Relaxed structures from a DFT study of these cases:
- butanethiol adsorbed on bare Ta(110)
- the reaction BuSH → SBu* + H* (by S-H scission; BuSH = butanethiol) on bare Ta(110)
- the reaction BuSH → SH* + C4H9* (BuSH = butanethiol) on bare Ta(110)

They can include metastable forms and reference structures, such as a clean host or a free molecule. Learned potentials proposed many of the starting structures, and made any amorphous part.

A slab (C4H10STa64), relaxed in r2SCAN+rVV10 with the first 32 atoms held:
79
Lattice="11.4097 0 0 -3.8032 10.7572 0 0 0 27.5" pbc="T T F"
Ta 0.951 1.345 6
Ta 3.803 1.345 6
Ta 6.656 1.345 6
Ta 9.508 1.345 6
Ta 0 4.034 6
Ta 2.852 4.034 6
Ta 5.705 4.034 6
Ta 8.557 4.034 6
Ta -0.951 6.723 6
Ta 1.902 6.723 6
Ta 4.754 6.723 6
Ta 7.606 6.723 6
Ta -1.902 9.412 6
Ta 0.951 9.412 6
Ta 3.803 9.412 6
Ta 6.656 9.412 6
Ta 0 0 8.329
Ta 2.852 0 8.329
Ta 5.705 0 8.329
Ta 8.557 0 8.329
Ta -0.951 2.689 8.329
Ta 1.902 2.689 8.329
Ta 4.754 2.689 8.329
Ta 7.606 2.689 8.329
Ta -1.902 5.379 8.329
Ta 0.951 5.379 8.329
Ta 3.803 5.379 8.329
Ta 6.656 5.379 8.329
Ta -2.852 8.068 8.329
Ta 0 8.068 8.329
Ta 2.852 8.068 8.329
Ta 5.705 8.068 8.329
Ta 0.951 1.341 10.635
Ta 3.811 1.334 10.644
Ta 9.509 1.339 10.644
Ta 8.555 4.034 10.649
Ta -0.952 6.729 10.644
Ta 4.748 6.736 10.64
Ta 7.607 6.724 10.64
Ta -1.901 9.416 10.644
Ta 0.949 9.41 10.645
Ta 3.806 9.416 10.644
Ta 6.656 9.409 10.644
Ta 6.658 1.341 10.654
Ta 0.002 4.032 10.651
Ta 2.851 4.032 10.669
Ta 5.704 4.033 10.675
Ta 1.897 6.726 10.653
Ta 0.006 0.002 12.884
Ta 2.865 0.004 12.889
Ta -0.943 2.685 12.887
Ta 1.856 2.692 12.866
Ta 7.641 2.658 12.886
Ta 0.916 5.41 12.893
Ta 3.77 5.436 12.941
Ta 6.702 5.37 12.876
Ta 9.498 5.381 12.885
Ta -0.023 8.088 12.889
Ta 2.852 8.082 12.888
Ta 5.696 8.066 12.884
Ta 8.551 8.063 12.886
Ta 1.901 10.743 12.893
Ta 4.777 10.735 12.89
Ta 4.786 2.634 12.964
S 4.268 4.052 14.963
H 1.616 5.283 15.673
H 5.252 4.388 15.84
H 2.375 2.936 15.859
C 2.983 3.75 16.27
H 3.693 6.464 16.363
H 1.507 7.663 16.504
C 2.158 4.977 16.584
H 3.535 3.374 17.135
C 2.946 6.168 17.11
H 1.383 4.683 17.302
C 2.044 7.357 17.406
H 2.619 8.215 17.757
H 3.501 5.876 18.01
H 1.301 7.111 18.168

A slab (C4H10STa64), relaxed in r2SCAN+rVV10 with the first 32 atoms held:
79
Lattice="11.4097 0 0 -3.8032 10.7572 0 0 0 27.5" pbc="T T F"
Ta 0.951 1.345 6
Ta 3.803 1.345 6
Ta 6.656 1.345 6
Ta 9.508 1.345 6
Ta 0 4.034 6
Ta 2.852 4.034 6
Ta 5.705 4.034 6
Ta 8.557 4.034 6
Ta -0.951 6.723 6
Ta 1.902 6.723 6
Ta 4.754 6.723 6
Ta 7.606 6.723 6
Ta -1.902 9.412 6
Ta 0.951 9.412 6
Ta 3.803 9.412 6
Ta 6.656 9.412 6
Ta 0 0 8.329
Ta 2.852 0 8.329
Ta 5.705 0 8.329
Ta 8.557 0 8.329
Ta -0.951 2.689 8.329
Ta 1.902 2.689 8.329
Ta 4.754 2.689 8.329
Ta 7.606 2.689 8.329
Ta -1.902 5.379 8.329
Ta 0.951 5.379 8.329
Ta 3.803 5.379 8.329
Ta 6.656 5.379 8.329
Ta -2.852 8.068 8.329
Ta 0 8.068 8.329
Ta 2.852 8.068 8.329
Ta 5.705 8.068 8.329
Ta 3.789 1.351 10.647
Ta 6.638 1.355 10.648
Ta 0.007 4.027 10.634
Ta 2.851 4.036 10.648
Ta 8.552 4.034 10.642
Ta -0.936 6.713 10.641
Ta 1.912 6.721 10.635
Ta 7.605 6.721 10.636
Ta -1.896 9.415 10.637
Ta 0.948 9.414 10.638
Ta 0.938 1.333 10.66
Ta 9.5 1.349 10.663
Ta 5.694 4.047 10.651
Ta 4.761 6.743 10.661
Ta 3.792 9.414 10.65
Ta 6.644 9.42 10.699
Ta -2.722 7.977 12.814
Ta 5.621 0.048 12.874
Ta 8.467 0.041 12.945
Ta 1.875 2.658 12.89
Ta 4.688 2.735 12.893
Ta 10.431 2.711 12.866
Ta 7.52 2.752 12.876
Ta -1.854 5.318 12.892
Ta 0.98 5.359 12.883
Ta 3.816 5.417 12.889
Ta 6.661 5.404 12.884
Ta 0.075 8.037 12.895
Ta 2.824 8.098 12.875
Ta -0.953 10.738 12.886
Ta 0.024 0.014 13.006
Ta 5.697 8.064 13.004
H 7.4 8.89 13.794
H 7.763 0.689 14.864
S 5.998 9.977 14.921
C 8.515 0.313 15.643
H 9.877 1.966 15.674
H 7.53 2.847 15.676
C 9.103 1.533 16.326
H 4.102 10.447 16.299
H 9.383 4.288 16.525
C 8.047 2.592 16.618
H 9.61 1.227 17.247
C 8.643 3.859 17.207
H 7.275 2.181 17.277
H 7.875 4.614 17.38
H 9.141 3.656 18.158

A slab (C4H10STa64), relaxed in r2SCAN+rVV10 with the first 32 atoms held:
79
Lattice="11.4097 0 0 -3.8032 10.7572 0 0 0 27.5" pbc="T T F"
Ta 0.951 1.345 6
Ta 3.803 1.345 6
Ta 6.656 1.345 6
Ta 9.508 1.345 6
Ta 0 4.034 6
Ta 2.852 4.034 6
Ta 5.705 4.034 6
Ta 8.557 4.034 6
Ta -0.951 6.723 6
Ta 1.902 6.723 6
Ta 4.754 6.723 6
Ta 7.606 6.723 6
Ta -1.902 9.412 6
Ta 0.951 9.412 6
Ta 3.803 9.412 6
Ta 6.656 9.412 6
Ta 0 0 8.329
Ta 2.852 0 8.329
Ta 5.705 0 8.329
Ta 8.557 0 8.329
Ta -0.951 2.689 8.329
Ta 1.902 2.689 8.329
Ta 4.754 2.689 8.329
Ta 7.606 2.689 8.329
Ta -1.902 5.379 8.329
Ta 0.951 5.379 8.329
Ta 3.803 5.379 8.329
Ta 6.656 5.379 8.329
Ta -2.852 8.068 8.329
Ta 0 8.068 8.329
Ta 2.852 8.068 8.329
Ta 5.705 8.068 8.329
Ta 0.951 1.348 10.643
Ta 3.8 1.342 10.644
Ta 6.657 1.347 10.645
Ta 9.508 1.343 10.643
Ta 0.002 4.033 10.64
Ta 2.859 4.022 10.642
Ta 8.56 4.028 10.644
Ta -0.947 6.722 10.648
Ta 7.604 6.725 10.649
Ta -1.903 9.419 10.643
Ta 3.794 9.423 10.647
Ta 6.656 9.418 10.634
Ta 5.708 4.03 10.651
Ta 1.9 6.722 10.673
Ta 4.754 6.724 10.67
Ta 0.946 9.416 10.654
Ta 2.827 0.022 12.889
Ta 5.7 0.013 12.894
Ta 8.543 0 12.886
Ta -0.943 2.691 12.885
Ta 1.914 2.696 12.887
Ta 4.756 2.676 12.89
Ta 7.631 2.671 12.889
Ta 6.694 5.344 12.883
Ta -1.889 5.373 12.883
Ta 0.909 5.387 12.879
Ta -0.036 8.095 12.891
Ta 5.751 8.064 12.861
Ta 8.548 8.073 12.879
Ta 7.598 10.754 12.887
Ta 3.84 5.322 12.954
Ta 2.811 8.122 12.96
S 3.441 6.762 14.96
H 5.537 7.653 15.573
H 2.508 6.472 15.912
H 5.632 5.196 16.101
C 4.77 7.151 16.177
H 8.045 6.018 16.329
H 7.558 7.686 16.603
C 5.305 5.914 16.865
H 4.35 7.884 16.87
C 7.72 6.725 17.098
H 4.492 5.433 17.42
C 6.47 6.221 17.81
H 8.544 6.857 17.8
H 6.711 5.303 18.353
H 6.147 6.948 18.563

A slab (C4H10STa64), relaxed in r2SCAN+rVV10 with the first 32 atoms held:
79
Lattice="11.4097 0 0 -3.8032 10.7572 0 0 0 27.5" pbc="T T F"
Ta 0.951 1.345 6
Ta 3.803 1.345 6
Ta 6.656 1.345 6
Ta 9.508 1.345 6
Ta 0 4.034 6
Ta 2.852 4.034 6
Ta 5.705 4.034 6
Ta 8.557 4.034 6
Ta -0.951 6.723 6
Ta 1.902 6.723 6
Ta 4.754 6.723 6
Ta 7.606 6.723 6
Ta -1.902 9.412 6
Ta 0.951 9.412 6
Ta 3.803 9.412 6
Ta 6.656 9.412 6
Ta 0 0 8.329
Ta 2.852 0 8.329
Ta 5.705 0 8.329
Ta 8.557 0 8.329
Ta -0.951 2.689 8.329
Ta 1.902 2.689 8.329
Ta 4.754 2.689 8.329
Ta 7.606 2.689 8.329
Ta -1.902 5.379 8.329
Ta 0.951 5.379 8.329
Ta 3.803 5.379 8.329
Ta 6.656 5.379 8.329
Ta -2.852 8.068 8.329
Ta 0 8.068 8.329
Ta 2.852 8.068 8.329
Ta 5.705 8.068 8.329
Ta 0.937 1.348 10.628
Ta 3.781 1.315 10.596
Ta 9.506 1.346 10.647
Ta -0.942 6.721 10.644
Ta 7.629 6.757 10.594
Ta -1.907 9.414 10.648
Ta 0.955 9.405 10.643
Ta 6.647 9.424 10.629
Ta 6.657 1.349 10.66
Ta -0.002 4.033 10.651
Ta 2.861 4.034 10.668
Ta 5.71 4.029 10.673
Ta 8.554 4.033 10.659
Ta 1.901 6.724 10.661
Ta 4.757 6.716 10.67
Ta 3.803 9.416 10.651
Ta 2.835 0.016 12.89
Ta 8.573 0.016 12.899
Ta 11.397 0.008 12.878
Ta 4.643 2.506 12.912
Ta 1.855 2.699 12.871
Ta 7.592 2.702 12.945
Ta 10.45 2.669 12.899
Ta -1.86 5.355 12.88
Ta 0.966 5.413 12.931
Ta 6.788 5.546 12.903
Ta 2.828 8.038 12.931
Ta -0.045 8.102 12.873
Ta 5.684 8.108 12.877
Ta 8.535 8.077 12.899
Ta 1.938 10.722 12.876
Ta 3.841 5.346 12.967
H 2.444 6.336 13.994
S 5.696 4.05 14.457
H 4.331 1.804 15.746
C 5.671 4.109 16.31
H 3.525 4.163 16.327
H 1.988 2.161 16.506
H 5.895 5.151 16.542
H 6.503 3.478 16.629
C 4.135 2.14 16.775
C 4.335 3.647 16.859
H 2.618 0.625 17.097
C 2.732 1.708 17.168
H 4.884 1.641 17.399
H 4.271 3.976 17.903
H 2.495 2.007 18.192

A slab (C4H10STa64), relaxed in r2SCAN+rVV10 with the first 32 atoms held:
79
Lattice="11.4097 0 0 -3.8032 10.7572 0 0 0 27.5" pbc="T T F"
Ta 0.951 1.345 6
Ta 3.803 1.345 6
Ta 6.656 1.345 6
Ta 9.508 1.345 6
Ta 0 4.034 6
Ta 2.852 4.034 6
Ta 5.705 4.034 6
Ta 8.557 4.034 6
Ta -0.951 6.723 6
Ta 1.902 6.723 6
Ta 4.754 6.723 6
Ta 7.606 6.723 6
Ta -1.902 9.412 6
Ta 0.951 9.412 6
Ta 3.803 9.412 6
Ta 6.656 9.412 6
Ta 0 0 8.329
Ta 2.852 0 8.329
Ta 5.705 0 8.329
Ta 8.557 0 8.329
Ta -0.951 2.689 8.329
Ta 1.902 2.689 8.329
Ta 4.754 2.689 8.329
Ta 7.606 2.689 8.329
Ta -1.902 5.379 8.329
Ta 0.951 5.379 8.329
Ta 3.803 5.379 8.329
Ta 6.656 5.379 8.329
Ta -2.852 8.068 8.329
Ta 0 8.068 8.329
Ta 2.852 8.068 8.329
Ta 5.705 8.068 8.329
Ta 0.942 1.347 10.632
Ta 3.78 1.312 10.598
Ta 9.513 1.346 10.645
Ta -0.949 6.729 10.639
Ta 1.901 6.726 10.644
Ta 7.623 6.755 10.597
Ta -1.905 9.418 10.641
Ta 0.953 9.405 10.639
Ta 6.652 9.422 10.637
Ta 6.661 1.342 10.665
Ta -0.002 4.038 10.655
Ta 2.865 4.027 10.671
Ta 5.708 4.031 10.682
Ta 8.554 4.035 10.664
Ta 4.757 6.714 10.662
Ta 3.807 9.408 10.653
Ta 0.011 0.009 12.879
Ta 2.839 0.004 12.894
Ta 8.593 0.014 12.899
Ta 4.677 2.494 12.897
Ta 1.884 2.724 12.923
Ta 7.615 2.704 12.949
Ta 10.454 2.659 12.896
Ta -1.88 5.373 12.884
Ta 0.946 5.431 12.883
Ta 6.769 5.538 12.914
Ta -0.023 8.093 12.89
Ta 2.828 8.051 12.895
Ta 5.67 8.086 12.877
Ta 8.55 8.083 12.885
Ta 1.94 10.702 12.882
Ta 3.834 5.339 12.988
H 2.305 4.438 13.977
S 5.699 4.016 14.47
H 7.077 6.248 15.795
C 5.616 3.998 16.322
H 4.608 5.892 16.339
H 4.783 3.33 16.541
H 6.55 3.533 16.647
H 5.688 8.161 16.59
C 6.681 6.252 16.82
C 5.425 5.395 16.88
C 6.429 7.69 17.242
H 7.343 8.284 17.187
H 7.459 5.798 17.443
H 5.086 5.299 17.918
H 6.05 7.745 18.266

A slab (C4H10STa64), relaxed in r2SCAN+rVV10 with the first 32 atoms held:
79
Lattice="11.4097 0 0 -3.8032 10.7572 0 0 0 27.5" pbc="T T F"
Ta 0.951 1.345 6
Ta 3.803 1.345 6
Ta 6.656 1.345 6
Ta 9.508 1.345 6
Ta 0 4.034 6
Ta 2.852 4.034 6
Ta 5.705 4.034 6
Ta 8.557 4.034 6
Ta -0.951 6.723 6
Ta 1.902 6.723 6
Ta 4.754 6.723 6
Ta 7.606 6.723 6
Ta -1.902 9.412 6
Ta 0.951 9.412 6
Ta 3.803 9.412 6
Ta 6.656 9.412 6
Ta 0 0 8.329
Ta 2.852 0 8.329
Ta 5.705 0 8.329
Ta 8.557 0 8.329
Ta -0.951 2.689 8.329
Ta 1.902 2.689 8.329
Ta 4.754 2.689 8.329
Ta 7.606 2.689 8.329
Ta -1.902 5.379 8.329
Ta 0.951 5.379 8.329
Ta 3.803 5.379 8.329
Ta 6.656 5.379 8.329
Ta -2.852 8.068 8.329
Ta 0 8.068 8.329
Ta 2.852 8.068 8.329
Ta 5.705 8.068 8.329
Ta 0.95 1.348 10.643
Ta 3.802 1.344 10.644
Ta 6.658 1.347 10.643
Ta 9.508 1.341 10.643
Ta -0.002 4.03 10.635
Ta 2.859 4.025 10.644
Ta 8.558 4.028 10.644
Ta 7.604 6.725 10.649
Ta -1.904 9.418 10.646
Ta 3.796 9.423 10.646
Ta 6.654 9.414 10.638
Ta 5.71 4.031 10.652
Ta -0.949 6.724 10.651
Ta 1.903 6.722 10.672
Ta 4.755 6.726 10.67
Ta 0.946 9.415 10.654
Ta 2.827 0.029 12.887
Ta 5.703 0.012 12.883
Ta -0.943 2.694 12.887
Ta 1.913 2.695 12.885
Ta 4.754 2.677 12.895
Ta 7.631 2.665 12.888
Ta 6.696 5.347 12.888
Ta -1.894 5.376 12.886
Ta 0.906 5.384 12.864
Ta -0.046 8.106 12.893
Ta 5.748 8.062 12.877
Ta 8.547 8.071 12.889
Ta 4.745 10.752 12.888
Ta 7.596 10.754 12.884
Ta 3.848 5.329 12.955
Ta 2.816 8.113 12.958
S 3.271 6.685 14.973
H 1.159 5.881 15.669
H 4.245 6.959 15.886
H 1.602 8.939 15.895
H 0.082 8.098 16.11
C 2.038 6.18 16.254
C 0.968 8.46 16.65
H 2.46 5.287 16.72
H 0.037 10.33 17.214
C 1.704 7.271 17.252
C 0.551 9.491 17.686
H 2.619 7.608 17.755
H 1.086 6.811 18.034
H 1.42 9.889 18.216
H -0.125 9.056 18.426

A slab (C4H10STa64), relaxed in r2SCAN+rVV10 with the first 32 atoms held:
79
Lattice="11.4097 0 0 -3.8032 10.7572 0 0 0 27.5" pbc="T T F"
Ta 0.951 1.345 6
Ta 3.803 1.345 6
Ta 6.656 1.345 6
Ta 9.508 1.345 6
Ta 0 4.034 6
Ta 2.852 4.034 6
Ta 5.705 4.034 6
Ta 8.557 4.034 6
Ta -0.951 6.723 6
Ta 1.902 6.723 6
Ta 4.754 6.723 6
Ta 7.606 6.723 6
Ta -1.902 9.412 6
Ta 0.951 9.412 6
Ta 3.803 9.412 6
Ta 6.656 9.412 6
Ta 0 0 8.329
Ta 2.852 0 8.329
Ta 5.705 0 8.329
Ta 8.557 0 8.329
Ta -0.951 2.689 8.329
Ta 1.902 2.689 8.329
Ta 4.754 2.689 8.329
Ta 7.606 2.689 8.329
Ta -1.902 5.379 8.329
Ta 0.951 5.379 8.329
Ta 3.803 5.379 8.329
Ta 6.656 5.379 8.329
Ta -2.852 8.068 8.329
Ta 0 8.068 8.329
Ta 2.852 8.068 8.329
Ta 5.705 8.068 8.329
Ta 0.954 1.335 10.637
Ta 9.512 1.341 10.643
Ta 6.654 1.353 10.639
Ta -0.019 3.999 10.593
Ta 5.707 4.032 10.644
Ta 8.556 4.03 10.639
Ta -1.906 9.412 10.646
Ta 3.825 9.445 10.601
Ta 6.663 9.412 10.632
Ta 3.8 1.349 10.651
Ta 2.849 4.045 10.663
Ta -0.949 6.721 10.661
Ta 1.9 6.726 10.682
Ta 4.74 6.729 10.671
Ta 7.608 6.721 10.654
Ta 0.946 9.415 10.664
Ta 8.569 0.001 12.896
Ta 5.669 0.052 12.882
Ta -0.944 2.675 12.897
Ta 1.936 2.675 12.876
Ta 4.784 2.702 12.887
Ta 7.634 2.664 12.893
Ta 0.836 5.219 12.901
Ta 6.672 5.324 12.876
Ta 9.488 5.386 12.892
Ta 5.722 8.037 12.915
Ta -2.847 8.095 12.895
Ta -0.009 8.056 12.947
Ta 2.927 8.261 12.902
Ta -0.986 10.744 12.897
Ta 7.594 10.748 12.877
Ta 3.771 5.414 12.997
H 5.314 6.324 13.954
S 1.876 6.743 14.466
H 3.945 4.948 15.534
C 1.826 6.746 16.314
H 1.722 4.617 16.513
H 4.623 7.167 16.497
C 3.81 5.148 16.613
H 0.776 6.918 16.554
H 2.412 7.614 16.617
C 2.339 5.439 16.892
H 5.808 5.928 16.869
C 4.776 6.236 17.05
H 4.069 4.198 17.088
H 2.173 5.484 17.975
H 4.67 6.455 18.115

A slab (C4H10STa64), relaxed in r2SCAN+rVV10 with the first 32 atoms held:
79
Lattice="11.4097 0 0 -3.8032 10.7572 0 0 0 27.5" pbc="T T F"
Ta 0.951 1.345 6
Ta 3.803 1.345 6
Ta 6.656 1.345 6
Ta 9.508 1.345 6
Ta 0 4.034 6
Ta 2.852 4.034 6
Ta 5.705 4.034 6
Ta 8.557 4.034 6
Ta -0.951 6.723 6
Ta 1.902 6.723 6
Ta 4.754 6.723 6
Ta 7.606 6.723 6
Ta -1.902 9.412 6
Ta 0.951 9.412 6
Ta 3.803 9.412 6
Ta 6.656 9.412 6
Ta 0 0 8.329
Ta 2.852 0 8.329
Ta 5.705 0 8.329
Ta 8.557 0 8.329
Ta -0.951 2.689 8.329
Ta 1.902 2.689 8.329
Ta 4.754 2.689 8.329
Ta 7.606 2.689 8.329
Ta -1.902 5.379 8.329
Ta 0.951 5.379 8.329
Ta 3.803 5.379 8.329
Ta 6.656 5.379 8.329
Ta -2.852 8.068 8.329
Ta 0 8.068 8.329
Ta 2.852 8.068 8.329
Ta 5.705 8.068 8.329
Ta 0.923 1.319 10.639
Ta 9.491 1.341 10.639
Ta 6.643 1.353 10.649
Ta -0.95 6.718 10.647
Ta 1.907 6.719 10.65
Ta 7.617 6.721 10.635
Ta 4.78 6.761 10.589
Ta -1.909 9.406 10.635
Ta 3.798 9.423 10.619
Ta 6.647 9.404 10.624
Ta 3.787 1.356 10.668
Ta 0.011 4.03 10.676
Ta 2.852 4.04 10.673
Ta 5.699 4.041 10.668
Ta 8.556 4.037 10.66
Ta 0.95 9.411 10.659
Ta 5.737 0.023 12.908
Ta 8.53 0.009 12.856
Ta 7.546 2.699 12.892
Ta 0.974 5.378 12.929
Ta 6.665 5.388 12.892
Ta 9.489 5.421 12.9
Ta 3.927 5.565 12.902
Ta -0.015 8.016 12.904
Ta -2.85 8.074 12.884
Ta 2.83 8.103 12.868
Ta 5.724 8.096 12.896
Ta -0.878 10.688 12.857
Ta 7.555 10.707 12.931
Ta 1.773 2.521 12.995
Ta 4.713 2.696 12.955
Ta 10.407 2.679 12.991
S 2.872 4.078 14.492
C 0.217 1.646 14.696
H 9.804 2.987 14.924
H 0.158 0.561 14.998
H 1.243 1.908 15.064
C -0.807 2.41 15.538
H 9.394 0.682 15.901
H 2.881 4.085 15.86
H -0.322 3.227 16.079
H 7.916 2.647 16.313
C 9.768 1.54 16.474
C 8.606 2.3 17.09
H 10.429 1.14 17.25
H 8.95 3.176 17.646
H 8.04 1.666 17.773
